Relaxed structures: amorphous Zr76La24 oxide

A learned potential made each cell by melting and quenching, and DFT then relaxed it at 0 K.

A cell of the glass, with its volume free (La8O64Zr26), relaxed in r2SCAN+rVV10:
98
Lattice="10.8874 0 0 0 10.8874 0 0 0 10.8874" pbc="T T T"
O 7.23 9.298 0.245
La 9.325 10.501 0.214
O 2.341 9.489 0.288
O 2.456 1.372 0.374
Zr 10.604 7.234 0.504
O 8.647 6.435 0.681
O 7.16 4.087 0.982
Zr 6.934 7.474 1.029
Zr 3.474 7.853 1.016
Zr 5.084 4.609 1.236
Zr 9.159 4.436 1.304
O 0.172 0.834 1.4
O 1.6 7.075 1.549
O 4.972 2.679 1.788
O 10.461 8.796 1.813
Zr 2.043 10.827 1.759
O 0.173 3.453 1.892
Zr 5.995 0.816 2.045
O 5.122 6.892 2.144
O 8.068 0.439 2.263
O 2.987 4.549 2.465
O 10.26 5.939 2.66
O 2.978 8.983 2.66
O 3.684 0.594 2.795
O 5.714 9.831 2.76
O 8.667 3.407 3.139
O 7.654 7.258 3.078
Zr 1.161 4.668 3.248
Zr 1.082 8.187 3.219
O 5.755 4.608 3.437
La 10.291 1.594 3.457
O 0.931 10.443 3.581
La 3.909 2.85 3.84
O 6.119 1.616 3.935
La 7.919 9.688 4.013
O 1.604 6.465 4.191
Zr 5.946 6.533 4.155
Zr 4.013 9.987 4.238
O 1.424 2.714 4.278
Zr 9.296 6.429 4.411
Zr 7.192 3.289 4.463
O 10.247 8.204 4.57
O 4.651 8.008 4.855
O 10.474 4.816 4.988
O 7.672 5.241 5.095
O 2.292 9.004 5.067
O 9.653 0.057 5.152
O 5.867 10.206 5.304
O 3.753 0.917 5.574
O 7.269 7.718 5.556
Zr 0.428 9.75 5.716
O 5.462 3.214 5.78
O 7.729 1.916 5.996
O 2.916 4.076 5.959
O 5.329 5.951 6.155
La 2.786 6.778 6.173
Zr 5.822 1.167 6.346
Zr 1.958 2.14 6.335
Zr 5.769 8.606 6.675
O 9.333 6.533 6.796
O 1.249 0.271 6.888
O 0.069 2.66 6.941
Zr 10.266 4.53 6.961
Zr 7.288 5.883 7.089
O 1.178 8.289 7.163
O 9.865 9.447 7.331
Zr 4.458 3.953 7.371
La 9.423 0.829 7.594
O 6.326 10.339 7.661
O 8.474 4.242 7.811
O 4.097 8.197 7.791
O 0.691 5.628 7.939
O 3.048 2.469 7.983
O 5.531 2.175 8.144
O 6.681 7.509 8.228
Zr 10.427 7.699 8.165
O 3.406 5.573 8.286
O 6.017 4.957 8.387
La 2.227 9.748 8.845
O 4.092 0.042 9.172
Zr 4.939 6.664 9.214
O 7.872 0.596 9.457
O 0.009 0.842 9.58
La 7.161 3.086 9.697
Zr 1.791 5.447 9.734
O 1.13 7.475 9.724
Zr 6.06 10.319 9.69
Zr 3.808 1.994 9.902
O 9.687 8.385 9.926
O 1.955 3.463 9.999
O 4.786 3.692 10.279
O 4.866 8.441 10.466
O 9.383 2.986 10.742
O 0.031 5.253 10.825
O 3.505 6.097 10.801
O 6.114 6.084 10.771
O 5.667 1.019 10.885
Zr 0.488 2.368 10.867
